Relaxed point defects in Ba5Nb2O11 (C2/c)

Each is one defect in a periodic cell, named by the atoms that it adds and removes. Nearby atoms may have rearranged, and its site needn't be the most stable one. Unless it was free, the lattice is the bulk crystal's, which may come from another functional.

One interstitial Be atom (Ba30BeNb12O66, charge -4), loosely relaxed in r2SCAN:
109
Lattice="0 -10.4596 0 9.1152 -5.2298 0.0353 -0.5284 0 18.3632" pbc="T T T"
O 7.731 -5.446 0.082
O 4.879 -5.263 0.117
Ba 0.047 -8.648 0.299
Ba 6.011 -8.566 0.408
Ba 3.107 -3.517 0.394
Be 8.078 -5.895 1.441
O 7.504 -7.218 2.05
O 7.273 -13.068 2.086
Ba -0.039 -5.156 2.145
O 4.433 -12.821 2.324
O 0.022 -10.452 2.278
O 4.235 -7.879 2.289
O 1.33 -7.621 2.282
O 1.272 -2.715 2.323
O 6.02 -10.379 2.398
O 3.024 -5.223 2.513
Ba 2.917 -10.492 2.571
Ba 5.7 -5.123 2.593
Nb 6.012 -12.098 3.16
Nb 2.853 -6.967 3.227
Nb -0.068 -1.789 3.426
Ba 8.928 -13.957 4.607
O 5.707 -13.741 4.638
O 7.348 -11.667 4.647
O 8.587 -8.69 4.559
Ba 2.864 -3.495 4.629
O 4.648 -11.25 4.676
Ba 5.843 -8.715 4.714
O 2.67 -8.533 4.655
O 4.296 -6.382 4.736
O 1.609 -6.056 4.749
O 7.623 -5.936 4.664
O 1.393 -1.052 4.667
Nb 8.893 -7.019 6.018
Nb 5.818 -12.239 6.09
Nb 2.816 -6.987 6.15
Ba 8.841 -10.474 6.631
Ba 2.769 -10.46 6.662
Ba 5.918 -5.253 6.656
O 4.294 -12.881 7.028
O 6.061 -10.567 7.008
O 7.28 -7.665 7.003
O 1.117 -2.864 7.006
O 7.188 -13.174 7.092
O 4.122 -8.068 7.088
O 1.269 -7.655 7.057
O -0.002 -0.135 7.075
O 3.129 -5.409 7.178
Ba 8.832 -14.046 8.846
Ba 5.824 -8.773 8.826
Ba 2.812 -3.517 8.815
O 3.56 -10.67 9.19
O 8.248 -9.949 9.239
O 2.336 -9.795 9.216
O 0.414 -5.506 9.188
O 6.6 -5.464 9.215
O 5.5 -4.443 9.219
Ba 8.755 -7.045 9.395
Ba 5.793 -12.183 9.542
Ba 2.631 -7.005 9.542
O 1.328 -2.779 11.099
O 4.373 -7.958 11.175
O 3.083 -5.095 11.22
O 7.4 -13.192 11.298
O -0.054 -10.353 11.267
O 4.168 -12.914 11.404
O 5.973 -10.38 11.403
O 7.203 -7.742 11.43
O 1.107 -7.67 11.491
Ba 2.738 -10.5 11.718
Ba 8.746 -10.509 11.8
Ba 5.767 -5.232 11.755
Nb 2.733 -3.488 12.206
Nb -0.272 -8.757 12.283
Nb 5.762 -8.696 12.283
O 1.466 -4.468 13.49
O 4.358 -9.548 13.611
O 7.494 -14.884 13.665
Ba 5.702 -12.236 13.743
O 1.08 -9.347 13.746
O 4.127 -4.074 13.742
O 2.471 -1.964 13.679
Ba -0.393 -1.8 13.726
O 7.111 -9.364 13.8
O 5.556 -7.191 13.771
Ba 2.69 -7.008 13.779
O 8.523 -12.458 13.874
Nb 2.625 -3.61 15.136
Nb 5.63 -8.769 15.215
Nb 8.623 -14.03 15.257
Ba 2.609 -10.481 15.743
O 0.937 -3.006 15.816
O -0.263 -10.568 15.911
O 5.556 -10.545 15.883
O 2.744 -5.327 15.882
O 4.091 -8.057 16.101
Ba 8.593 -10.559 16.186
O 3.783 -2.588 16.245
O 7.114 -13.412 16.284
O 0.865 -7.943 16.252
O 6.93 -7.907 16.306
Ba 5.633 -5.33 16.281
Ba -0.212 -2.039 17.826
Ba 5.448 -12.077 18.055
Ba 2.551 -6.956 18.07
O 1.878 -10.869 18.316
O 0.832 -5.187 18.312
O 7.148 -10.356 18.361
O 3.251 -10.258 18.356

One interstitial Be atom (Ba30BeNb12O66, charge -3, atomic moments summing to 0.9 μB), loosely relaxed in r2SCAN:
109
Lattice="0 -10.4596 0 9.1152 -5.2298 0.0353 -0.5284 0 18.3632" pbc="T T T"
O 3.62 -10.144 0.066
O 4.85 -6.298 0.132
O 6.773 -4.228 0.092
Ba 0.056 -8.979 0.289
Ba 5.792 -8.725 0.291
Ba 3.278 -3.435 0.375
Be 4.305 -6.464 1.478
O 7.819 -7.904 1.978
O 3.242 -5.506 2.098
Ba 0.018 -5.276 2.05
O 6.2 -10.498 2.211
O 4.738 -13.064 2.326
O 1.634 -7.979 2.264
O 0.025 -0.141 2.347
O 4.621 -7.642 2.405
O 1.605 -2.557 2.425
O 7.63 -13.031 2.505
Ba 6.334 -4.994 2.489
Ba 2.925 -10.545 2.615
Nb -0.036 -1.888 3.129
Nb 6.136 -12.102 3.218
Nb 2.872 -7.08 3.397
O 1.52 -6.037 4.441
O 7.639 -6.268 4.538
Ba 8.977 -14.004 4.636
O 4.645 -11.424 4.571
Ba 6.012 -8.699 4.61
Ba 3.036 -3.542 4.561
O -0.085 -3.29 4.635
O 3.118 -8.653 4.651
O 6.052 -13.765 4.754
O 7.306 -11.408 4.802
O 4.269 -6.11 4.784
O 1.225 -0.952 4.777
Nb 5.894 -12.226 6.145
Nb 2.86 -6.923 6.084
Nb 8.934 -6.926 6.12
Ba 2.937 -10.45 6.636
Ba -0.148 -5.18 6.598
O 1.261 -7.799 6.739
Ba 5.928 -5.26 6.698
O 4.306 -12.979 6.931
O 7.398 -7.807 6.918
O 5.794 -10.509 6.996
O 2.67 -5.258 7.027
O 8.719 -5.265 7.046
O 4.18 -7.725 7.242
O 7.163 -13.022 7.34
O 1.105 -2.49 7.268
Ba -0.069 -8.652 8.806
Ba 2.861 -3.487 8.836
Ba 5.857 -8.752 8.855
O 2.319 -9.831 9.143
O 3.572 -10.652 9.202
O 8.2 -10.089 9.204
O 0.383 -5.623 9.181
O 5.071 -4.97 9.208
O 6.261 -5.88 9.254
Ba 2.799 -6.906 9.533
Ba 5.769 -12.16 9.57
Ba 8.707 -6.997 9.551
O 7.596 -12.99 11.106
O 1.53 -2.472 11.057
O -0.275 -10.324 11.175
O 4.48 -7.825 11.255
O 5.812 -10.407 11.45
O 1.317 -7.949 11.441
O 2.686 -5.129 11.37
O 4.343 -2.777 11.425
O 7.341 -7.97 11.53
Ba 2.685 -10.419 11.71
Ba 8.769 -10.483 11.777
Ba 5.671 -5.248 11.796
Nb -0.28 -8.703 12.206
Nb 2.709 -3.43 12.242
Nb 5.771 -8.729 12.35
O 7.304 -14.612 13.513
O 1.185 -4 13.518
O 0.826 -9.702 13.713
O 4.255 -9.403 13.663
O -0.249 -7.196 13.686
O 2.853 -1.909 13.705
Ba 5.638 -12.189 13.767
O 5.761 -7.174 13.831
Ba 2.607 -6.955 13.762
Ba 8.636 -6.95 13.792
O 3.887 -4.355 13.795
O 6.958 -9.553 13.907
Nb 8.498 -14.056 15.154
Nb 2.532 -3.484 15.154
Nb 5.518 -8.706 15.271
O 7.071 -13.048 15.849
Ba 2.55 -10.453 15.791
O 1.095 -2.44 15.847
O 2.207 -5.218 15.865
Ba 8.488 -10.455 16.031
O 3.989 -7.89 16.036
O 8.244 -5.265 16.035
O 5.37 -10.429 16.096
O 0.911 -8.255 16.106
Ba 5.473 -5.283 16.28
O 3.921 -2.87 16.299
O 6.867 -8.029 16.469
Ba 1.85 -6.744 17.847
Ba -0.359 -1.897 17.982
Ba 5.722 -12.26 18.065
O 0.495 -4.226 18.244
O 8.16 -11.794 18.271
O 1.898 -11.037 18.362

One interstitial Be atom (Ba30BeNb12O66, charge -1, atomic moments summing to 0.9 μB), loosely relaxed in r2SCAN:
109
Lattice="0 -10.4596 0 9.1152 -5.2298 0.0353 -0.5284 0 18.3632" pbc="T T T"
O 3.643 -10.217 0.062
O 6.779 -4.165 0.077
Ba 0.034 -8.942 0.247
O 4.929 -6.28 0.181
Ba 5.801 -8.733 0.282
Ba 3.218 -3.457 0.377
Be 4.351 -6.464 1.502
O 7.804 -7.897 1.985
O 1.676 -7.991 2.141
O 3.25 -5.53 2.112
O 6.193 -10.491 2.217
Ba -0.05 -5.243 2.241
O 4.739 -13.063 2.253
O 0.046 -0.138 2.282
O 4.593 -7.669 2.424
Ba 6.379 -4.964 2.433
O 1.576 -2.603 2.391
O 7.653 -12.984 2.481
Ba 2.925 -10.58 2.581
Nb -0.042 -1.861 3.114
Nb 6.113 -12.111 3.196
Nb 2.825 -7.11 3.311
O 1.531 -6.176 4.425
O 4.622 -11.423 4.541
O 7.645 -6.261 4.506
Ba 6.036 -8.707 4.582
O 3.008 -8.56 4.644
Ba 3.042 -3.499 4.563
O -0.091 -3.307 4.615
Ba 8.957 -14.002 4.673
O 6.031 -13.75 4.711
O 1.23 -0.97 4.734
O 7.298 -11.39 4.772
O 4.179 -6.16 4.807
Nb 5.885 -12.203 6.128
Nb 8.939 -6.942 6.104
Nb 2.892 -6.89 6.181
Ba 2.908 -10.467 6.639
Ba 8.923 -10.411 6.655
Ba 5.965 -5.231 6.682
O 1.285 -7.771 6.754
O 4.315 -12.989 6.912
O 7.393 -7.797 6.895
O 5.765 -10.484 6.961
O 8.738 -5.257 6.997
O 2.622 -5.226 6.991
O 1.121 -2.485 7.24
O 7.186 -12.998 7.286
O 4.159 -7.713 7.283
Ba -0.076 -8.661 8.813
Ba 5.87 -8.762 8.884
Ba 2.858 -3.473 8.863
O 2.3 -9.857 9.136
O 3.545 -10.692 9.185
O 8.204 -10.084 9.194
O 6.252 -5.871 9.222
O 0.389 -5.614 9.174
O 5.055 -4.968 9.175
Ba 5.766 -12.174 9.577
Ba 8.715 -6.982 9.559
Ba 2.78 -6.909 9.611
O 7.591 -12.983 11.118
O 1.504 -2.496 11.092
O -0.308 -10.32 11.186
O 4.476 -7.815 11.266
O 5.796 -10.397 11.428
O 2.69 -5.137 11.414
O 4.319 -2.768 11.432
O 1.315 -7.965 11.454
O 7.332 -7.962 11.517
Ba 2.689 -10.429 11.716
Ba 8.772 -10.474 11.772
Ba 5.681 -5.248 11.789
Nb -0.288 -8.701 12.22
Nb 2.702 -3.432 12.273
Nb 5.774 -8.73 12.352
O 7.291 -14.592 13.549
O 1.196 -4.036 13.574
O 0.809 -9.713 13.725
O 4.256 -9.397 13.672
O -0.24 -7.19 13.697
O 2.825 -1.911 13.74
Ba 5.646 -12.194 13.776
O 5.763 -7.174 13.842
Ba 2.632 -6.953 13.767
Ba 8.645 -6.962 13.807
O 3.916 -4.326 13.829
O 6.964 -9.553 13.888
Nb 8.51 -14.063 15.163
Nb 2.566 -3.481 15.185
Nb 5.517 -8.702 15.272
Ba 2.555 -10.467 15.79
Ba 8.559 -10.461 15.849
O 7.137 -13.003 15.91
O 2.279 -5.212 15.923
O 1.087 -2.516 15.929
O 5.379 -10.433 16.085
O 0.932 -8.263 16.11
O 4.004 -7.892 16.082
O 8.254 -5.255 16.087
Ba 5.478 -5.276 16.269
O 3.92 -2.836 16.363
O 6.882 -8.042 16.466
Ba 1.946 -6.804 17.826
Ba 5.728 -12.214 18.033
Ba -0.39 -1.904 17.963
O 8.304 -11.584 18.288
O 0.385 -4.456 18.281
O 1.872 -11.043 18.368

One interstitial Be atom (Ba30BeNb12O66, charge +1, atomic moments summing to 0.9 μB), loosely relaxed in r2SCAN:
109
Lattice="0 -10.4596 0 9.1152 -5.2298 0.0353 -0.5284 0 18.3632" pbc="T T T"
O 2.273 -10.893 0.04
O 0.555 -4.619 0.026
O 3.021 -9.595 0.073
Ba 2.854 -3.471 0.234
Ba 0.257 -8.835 0.411
Ba 6.08 -8.759 0.358
O 4.628 -12.995 1.837
O 1.683 -7.193 1.936
O 7.794 -7.775 2.144
O 5.964 -10.555 2.178
O 4.507 -7.691 2.243
O 7.55 -13.158 2.321
O 0.19 -10.532 2.382
O 1.577 -2.653 2.416
Ba 6.362 -5.455 2.475
O 3.543 -4.933 2.544
Ba 3.078 -10.525 2.566
Ba 9.038 -10.433 2.589
Be 4.334 -3.63 2.835
Nb 6.13 -12.196 3.184
Nb 3.092 -6.836 3.171
Nb 0.095 -1.803 3.207
O 5.224 -3.447 4.118
O 2.754 -8.458 4.41
O 7.375 -11.386 4.557
O 4.601 -11.287 4.562
Ba -0.037 -8.785 4.602
Ba 5.96 -8.754 4.638
O 7.717 -6.153 4.645
O 1.695 -6.028 4.592
O 8.909 -8.548 4.686
O 4.373 -6.435 4.802
O 1.283 -1.1 4.797
Ba 2.61 -3.529 5.077
Nb 5.751 -12.178 5.972
Nb 2.849 -7.03 6.1
Nb 8.843 -6.979 6.181
O 7.18 -13.355 6.531
Ba 5.852 -5.224 6.633
Ba 2.774 -10.454 6.744
Ba 8.852 -10.539 6.655
O 1.252 -7.807 6.826
O 4.298 -12.974 6.975
O 5.984 -10.614 7.025
O 7.28 -7.721 6.986
O 4.075 -8.081 7.134
O 2.933 -5.432 7.138
O -0.13 -0.11 7.065
O 1.013 -2.767 7.218
Ba 8.567 -13.793 8.742
Ba 5.895 -8.755 8.866
Ba 2.823 -3.569 8.922
O 8.01 -10.924 9.113
O 5.66 -4.338 9.137
O 0.376 -5.837 9.184
O 6.598 -5.497 9.214
O 3.287 -10.886 9.263
O 2.048 -10.026 9.282
Ba 5.633 -12.144 9.627
Ba 2.601 -7.186 9.559
Ba -0.204 -1.529 9.584
O 4.418 -8.022 11.145
O 1.335 -2.859 11.151
O 7.402 -13.262 11.269
O 2.971 -5.204 11.338
O 7.288 -7.97 11.354
O 5.904 -10.454 11.526
O 4.18 -2.631 11.534
O -0.101 -10.475 11.596
O 1.176 -7.861 11.553
Ba 8.717 -10.504 11.734
Ba 5.742 -5.17 11.727
Ba 2.703 -10.47 11.838
Nb -0.334 -8.733 12.342
Nb 5.781 -8.691 12.302
Nb 2.678 -3.57 12.304
O 4.359 -9.533 13.721
O 5.636 -7.164 13.684
O 1.343 -4.362 13.658
O 7.426 -14.799 13.762
O 8.602 -12.379 13.799
Ba 5.704 -12.199 13.772
Ba 2.641 -6.952 13.778
Ba 8.691 -6.955 13.849
O 2.525 -1.948 13.764
O 7.045 -9.439 13.91
O 4.025 -4.18 13.898
O 1.024 -9.328 13.964
Nb 5.57 -8.785 15.248
Nb 2.604 -3.435 15.238
Nb 8.659 -13.894 15.317
Ba 5.674 -5.265 15.765
Ba -0.405 -5.191 15.8
Ba 2.561 -10.463 15.875
O 7.023 -13.195 16.05
O 4.035 -7.896 16.007
O 1.005 -2.691 16.04
O -0.417 -10.336 16.195
O 2.503 -5.113 16.164
O 5.459 -10.357 16.308
O 6.892 -7.809 16.253
O 0.726 -7.676 16.421
O 3.834 -2.579 16.423
Ba 8.54 -6.99 17.999
Ba 2.679 -6.927 17.958
Ba 5.75 -12.333 18.067
O 5.113 -5.751 18.341
O 6.427 -5.016 18.323
O 7.796 -10.49 18.39

One interstitial F atom (Ba30FNb12O66, charge -1), loosely relaxed in r2SCAN:
109
Lattice="0 -10.4596 0 9.1152 -5.2298 0.0353 -0.5284 0 18.3632" pbc="T T T"
O 3.817 -10.274 0.037
O 6.764 -4.7 0.027
O 1.166 -5.349 0.06
O 0.341 -4.122 0.076
F 7.833 -11.372 0.178
Ba 8.988 -13.769 0.412
Ba 6.173 -9.051 0.437
Ba 2.877 -3.463 0.427
O 1.635 -7.688 2.026
O 7.648 -7.58 1.99
O 4.621 -12.822 2.123
O 0.179 -10.486 2.227
O 4.509 -7.806 2.197
O 3.205 -5.242 2.353
O 1.441 -2.594 2.413
O 7.497 -13.149 2.472
O 6.354 -10.452 2.544
Ba -0.008 -5.257 2.488
Ba 5.986 -5.207 2.547
Ba 2.939 -10.504 2.576
Nb 3.038 -6.989 3.118
Nb 6.028 -12.196 3.24
Nb 9.007 -6.936 3.15
O 2.777 -8.532 4.531
O 1.592 -6.125 4.534
O 7.676 -6.107 4.526
O 4.668 -11.302 4.6
Ba -0.105 -8.769 4.574
O 8.849 -8.524 4.601
Ba 2.892 -3.509 4.595
O 5.743 -13.777 4.653
Ba 5.907 -8.744 4.67
O 4.28 -6.327 4.729
O 1.239 -1.061 4.749
O 7.363 -11.682 4.901
Nb 2.739 -6.957 6.064
Nb 8.931 -7.015 6.104
Nb 5.823 -12.244 6.166
Ba 2.845 -10.428 6.645
Ba 5.92 -5.305 6.614
Ba 8.869 -10.431 6.721
O 4.128 -12.881 6.843
O 7.311 -7.766 6.852
O 1.182 -7.75 6.876
O 4.044 -7.968 7.049
O 8.841 -5.341 7.02
O 5.9 -10.578 7.089
O 2.726 -5.348 7.091
O 1.03 -2.692 7.239
O 6.871 -13.304 7.372
Ba 5.763 -8.527 8.825
Ba 2.981 -3.441 8.824
Ba 8.838 -14.004 8.861
O 5.021 -5.645 9.129
O 3.502 -10.669 9.219
O 2.19 -9.929 9.198
O 6.506 -5.804 9.203
O 8.779 -11.265 9.261
O 8.045 -9.96 9.262
Ba 5.944 -11.907 9.619
Ba 2.664 -7.04 9.556
Ba 8.795 -7.03 9.595
O 1.304 -2.981 11.059
O 7.279 -13.468 11.203
O 4.307 -8.132 11.285
O 4.165 -2.632 11.265
O 1.03 -7.795 11.435
O 2.895 -5.258 11.399
O -0.059 -10.477 11.452
O 7.186 -7.835 11.539
O 6.027 -10.48 11.697
Ba 5.702 -5.278 11.714
Ba 2.698 -10.434 11.757
Ba -0.33 -5.216 11.786
Nb 2.76 -3.51 12.218
Nb 8.73 -14.008 12.321
Nb 5.734 -8.73 12.411
O 2.385 -1.975 13.568
O 7.423 -14.871 13.727
O 1.355 -4.423 13.676
O 4.051 -4.134 13.73
O 8.509 -12.422 13.76
Ba 5.644 -12.213 13.84
O 4.396 -9.637 13.802
O 5.483 -7.167 13.804
Ba 2.617 -6.968 13.775
Ba 8.683 -6.945 13.814
O 1.01 -9.321 13.857
O 7.099 -9.269 14.033
Nb 2.458 -3.53 15.156
Nb 8.643 -13.905 15.269
Nb 5.58 -8.723 15.352
Ba 2.545 -10.467 15.793
Ba 5.61 -5.205 15.76
O 3.826 -12.883 15.93
O 0.955 -2.758 16.025
O 7.041 -13.214 16.07
Ba 8.546 -10.509 16.096
O -0.418 -10.377 16.098
O 3.922 -8.047 16.068
O 2.724 -5.149 16.1
O 5.687 -10.371 16.286
O 0.79 -7.766 16.35
O 6.703 -7.668 16.501
Ba 5.237 -12.521 17.954
Ba 2.665 -6.947 18.013
Ba -0.508 -1.602 18.011
O 4.757 -4.901 18.297
O 2.031 -11.089 18.353

One interstitial F atom (Ba30FNb12O66, charge +1), relaxed in r2SCAN:
109
Lattice="0 -10.4596 0 9.1152 -5.2298 0.0353 -0.5284 0 18.3632" pbc="T T T"
O 6.077 -4.12 0.047
F 6.958 -6.444 0.074
Ba 8.988 -14.01 0.398
Ba 6.1 -8.758 0.415
Ba 2.976 -3.417 0.406
O 1.723 -7.977 1.988
O 4.642 -13.13 2.198
O 4.562 -7.607 2.208
O 8.893 -5.361 2.21
O 2.804 -5.315 2.225
O 7.578 -12.89 2.265
O 5.876 -10.53 2.306
O 7.774 -8.103 2.288
O 1.514 -2.446 2.325
Ba 6.01 -5.264 2.514
Ba 2.981 -10.496 2.622
Ba -0.055 -5.249 2.614
Nb 2.964 -7.006 3.097
Nb -0.079 -1.771 3.149
Nb 6.02 -12.231 3.159
O 1.472 -6.424 4.514
O 6.12 -13.768 4.629
O 4.522 -11.586 4.606
Ba 5.97 -8.739 4.583
O 3.104 -8.538 4.576
O 7.564 -6.376 4.574
O 4.165 -6.087 4.642
Ba 2.94 -3.518 4.571
Ba 8.955 -13.989 4.664
O 7.219 -11.322 4.697
O 0.098 -3.304 4.692
O 1.132 -0.836 4.671
Nb 5.873 -12.201 6.104
Nb 2.848 -6.974 6.057
Nb -0.168 -1.754 6.095
Ba 2.86 -10.456 6.598
Ba 8.923 -10.491 6.627
Ba 5.904 -5.252 6.585
O 1.442 -7.962 6.918
O 2.583 -5.305 6.947
O 5.65 -10.545 7.029
O 7.529 -7.941 7
O 8.671 -5.283 6.983
O 4.489 -2.741 6.973
O 7.336 -12.882 7.163
O 4.282 -7.639 7.152
O 1.263 -2.344 7.224
Ba -0.182 -8.728 8.798
Ba 5.899 -8.722 8.835
Ba 2.87 -3.52 8.817
O 3.323 -10.972 9.193
O 8.172 -10.257 9.216
O 2.118 -10.159 9.194
O 0.28 -5.816 9.179
O 6.413 -5.701 9.204
O 5.174 -4.954 9.201
Ba 5.793 -12.205 9.57
Ba 2.738 -6.986 9.57
Ba 8.824 -6.936 9.593
O 4.521 -7.748 11.218
O 1.492 -2.576 11.155
O 7.547 -13.022 11.266
O 5.605 -10.402 11.37
O 7.356 -8.074 11.428
O 2.645 -5.197 11.404
O 4.34 -2.853 11.433
O 8.728 -15.646 11.473
O 1.288 -8.058 11.476
Ba 2.718 -10.471 11.789
Ba -0.303 -5.251 11.771
Ba 5.766 -5.248 11.822
Nb -0.3 -8.724 12.325
Nb 5.776 -8.744 12.295
Nb 2.742 -3.489 12.282
O 4.26 -9.292 13.696
O 1.248 -4.114 13.664
O 2.829 -1.946 13.716
O 7.32 -14.565 13.769
Ba 5.693 -12.222 13.811
O 6.958 -9.66 13.777
O -0.192 -7.187 13.798
O 5.875 -7.176 13.792
Ba 2.682 -6.947 13.759
Ba -0.396 -1.755 13.789
O 0.88 -9.641 13.884
O 3.94 -4.399 13.852
Nb 5.653 -8.701 15.241
Nb 2.602 -3.516 15.23
Nb 8.667 -13.973 15.316
Ba -0.447 -5.244 15.738
Ba 2.624 -10.486 15.753
Ba 5.648 -5.234 15.933
O 5.392 -10.416 16.039
O 1.171 -2.501 15.997
O 2.321 -5.169 16.133
O 7.267 -12.969 16.175
O 7.199 -8.155 16.198
O 4.3 -7.731 16.201
O 8.384 -5.157 16.252
O 4.004 -2.732 16.257
O 0.994 -8.1 16.379
Ba 5.553 -12.043 17.991
Ba 2.585 -6.948 18.011
Ba -0.363 -1.838 17.967
O 1.977 -10.913 18.363
O 7.888 -10.692 18.39
O 3.201 -10.137 18.374
O 4.448 -4.983 18.362
O 0.032 -4.736 18.359

One interstitial N atom (Ba30NNb12O66, charge -3), loosely relaxed in r2SCAN:
109
Lattice="0 -10.4596 0 9.1152 -5.2298 0.0353 -0.5284 0 18.3632" pbc="T T T"
O 3.176 -9.745 0.052
O 4.482 -5.398 0.303
Ba 0.206 -8.876 0.414
Ba 2.941 -3.382 0.423
Ba 5.721 -8.72 0.497
N 4.506 -6.567 1.144
O 4.72 -12.666 1.888
O 7.593 -7.599 2.062
O 6.517 -10.481 2.221
O 1.678 -7.599 2.178
O 7.553 -13.07 2.285
O 1.331 -2.569 2.257
Ba 6.275 -5.043 2.357
O 0.108 -10.446 2.488
Ba 0.119 -5.312 2.538
O 2.918 -4.986 2.467
Ba 2.865 -10.472 2.676
O 4.443 -8.464 2.692
Nb 3.331 -6.853 2.845
Nb 6.094 -12.087 3.098
Nb 8.986 -7.007 3.194
O 4.74 -11.304 4.491
O 5.819 -13.741 4.56
Ba -0.108 -8.689 4.583
O 8.825 -8.536 4.611
O 4.312 -6.362 4.569
O 7.413 -11.595 4.719
Ba 5.969 -8.738 4.706
O 1.524 -6.08 4.692
O 7.7 -6.105 4.679
Ba 2.883 -3.585 4.675
O 2.595 -8.64 4.812
O 1.314 -1.185 4.753
Nb 2.734 -7.023 5.943
Nb 5.919 -12.288 6.047
Nb -0.169 -1.731 6.093
Ba 2.908 -10.487 6.635
Ba 5.787 -5.341 6.615
Ba 8.917 -10.438 6.679
O 4.321 -12.915 6.909
O 3.025 -5.298 6.944
O 5.972 -10.593 6.969
O 7.402 -7.713 7.021
O 4.191 -7.85 7.073
O 1.286 -7.551 7.134
O -0.019 -0.108 7.075
O 7.16 -13.222 7.173
O 1.093 -2.744 7.155
Ba -0.162 -8.776 8.819
Ba 5.774 -8.777 8.803
Ba 2.858 -3.539 8.779
O 3.602 -10.745 9.196
O 8.167 -9.975 9.229
O 2.435 -9.802 9.179
O 6.332 -5.809 9.196
O 0.488 -5.206 9.238
O 5.189 -4.832 9.226
Ba 2.799 -6.94 9.416
Ba 5.756 -12.222 9.534
Ba 8.722 -7.136 9.55
O 7.588 -12.985 11.1
O 8.767 -15.596 11.224
O 1.505 -2.48 11.176
O 4.469 -7.819 11.284
O 1.29 -7.959 11.355
O 2.719 -5.158 11.363
O 5.762 -10.416 11.463
O 4.318 -2.74 11.475
O 7.331 -7.981 11.59
Ba 2.728 -10.472 11.713
Ba 8.753 -10.497 11.756
Ba 5.723 -5.278 11.774
Nb -0.265 -8.721 12.174
Nb 2.722 -3.495 12.272
Nb 5.75 -8.738 12.377
O 7.292 -14.56 13.531
O 0.857 -9.696 13.643
O 1.204 -4.065 13.578
O 4.22 -9.378 13.727
O -0.242 -7.196 13.658
Ba 2.649 -6.99 13.741
Ba -0.392 -1.749 13.728
Ba 5.649 -12.229 13.771
O 3.942 -4.336 13.811
O 2.814 -1.94 13.816
O 6.903 -9.665 13.92
O 5.797 -7.222 13.887
Nb 8.544 -14.069 15.124
Nb 2.606 -3.483 15.228
Nb 5.522 -8.778 15.336
Ba 8.658 -10.447 15.727
Ba 2.481 -10.472 15.841
O 2.29 -5.253 15.843
O 8.394 -5.327 15.895
O 7.176 -13.061 15.985
O 0.979 -8.212 15.986
O 1.114 -2.61 16.051
O 5.238 -10.483 16.186
O 4.126 -7.796 16.187
Ba 5.486 -5.315 16.243
O 6.978 -8.211 16.422
O 3.982 -2.911 16.428
Ba 2.045 -6.846 17.843
Ba 5.828 -12.277 18.031
Ba 8.5 -6.977 18.052
O 8.399 -11.279 18.258
O 6.806 -4.979 18.346
O 0.129 -4.815 18.288
O 1.639 -10.849 18.362

One interstitial N atom (Ba30NNb12O66, charge -1), loosely relaxed in r2SCAN:
109
Lattice="0 -10.4596 0 9.1152 -5.2298 0.0353 -0.5284 0 18.3632" pbc="T T T"
O 2.261 -10.698 0.026
O 3.472 -9.805 0.044
O 6.837 -4.405 0.034
O 5.039 -5.787 0.06
N 6.496 -5.801 0.05
Ba 0.118 -8.782 0.382
Ba 5.882 -8.533 0.412
Ba 3.058 -3.531 0.407
O 4.792 -13.1 2.056
O 6.064 -10.55 2.102
O 7.9 -8.068 2.06
O 1.738 -7.956 2.236
O 8.985 -5.36 2.263
O 2.927 -5.291 2.344
O 1.596 -2.447 2.32
O 7.667 -12.917 2.357
O 4.633 -7.694 2.486
Ba 0.002 -5.269 2.538
Ba 2.976 -10.464 2.598
Ba 6.028 -5.166 2.56
Nb 6.085 -12.157 3.115
Nb -0.043 -1.806 3.11
Nb 3.034 -6.97 3.225
O 4.581 -11.532 4.487
O 7.584 -6.41 4.517
O 6.133 -13.718 4.64
Ba -0.085 -8.726 4.585
O 1.501 -6.344 4.613
Ba 2.928 -3.49 4.599
O 0.079 -3.305 4.642
O 7.242 -11.262 4.671
Ba 5.979 -8.734 4.654
O 3.11 -8.508 4.731
O 1.18 -0.874 4.675
O 4.177 -6.044 4.784
Nb 5.888 -12.176 6.063
Nb -0.164 -1.734 6.061
Nb 2.839 -6.938 6.156
Ba 2.855 -10.449 6.648
Ba -0.185 -5.227 6.648
Ba 5.93 -5.216 6.642
O 4.426 -13.092 6.891
O 5.656 -10.479 6.941
O 8.705 -5.247 6.897
O 1.42 -7.916 6.994
O 7.494 -7.871 6.973
O 2.573 -5.272 7.07
O 7.303 -12.842 7.161
O 1.213 -2.395 7.218
O 4.262 -7.573 7.288
Ba 8.86 -14.002 8.845
Ba 2.914 -3.442 8.848
Ba 5.894 -8.727 8.851
O 3.39 -10.923 9.201
O 2.085 -10.167 9.197
O 8.085 -10.222 9.226
O 0.205 -5.844 9.213
O 6.55 -5.562 9.209
O 5.383 -4.617 9.19
Ba 5.805 -12.149 9.567
Ba 2.656 -6.989 9.564
Ba 8.808 -6.957 9.592
O 7.53 -13.03 11.238
O 4.523 -7.731 11.211
O 1.446 -2.547 11.219
O 2.676 -5.145 11.338
O 8.723 -15.644 11.437
O 5.681 -10.375 11.44
O 1.297 -8.057 11.464
O 7.349 -8.023 11.505
O 4.281 -2.743 11.471
Ba 2.717 -10.502 11.758
Ba 8.749 -10.467 11.787
Ba 5.755 -5.215 11.757
Nb -0.295 -8.723 12.286
Nb 5.743 -8.694 12.339
Nb 2.724 -3.507 12.301
O 7.283 -14.562 13.705
O 4.242 -9.311 13.689
O -0.209 -7.186 13.726
O 1.216 -4.093 13.658
Ba -0.395 -1.73 13.738
Ba 5.673 -12.2 13.786
O 0.848 -9.676 13.809
O 5.884 -7.201 13.85
Ba 2.631 -6.992 13.823
O 3.914 -4.367 13.811
O 2.797 -1.941 13.809
O 6.935 -9.658 13.87
Nb 8.604 -14.01 15.246
Nb 2.575 -3.474 15.247
Nb 5.615 -8.786 15.295
Ba 2.557 -10.456 15.837
Ba -0.41 -5.25 15.767
Ba 5.54 -5.239 15.889
O 2.361 -5.215 16.006
O 7.258 -12.932 16.052
O 5.276 -10.496 16.086
O 4.206 -7.814 16.137
O 8.361 -5.214 16.135
O 1.127 -2.578 16.108
O 1.011 -8.129 16.161
O 7.066 -8.302 16.433
O 3.975 -2.838 16.384
Ba 5.733 -12.212 18.01
Ba 8.595 -6.988 18.032
Ba 2.315 -6.931 17.987
O 8.548 -11.295 18.36
O 0.31 -4.858 18.356
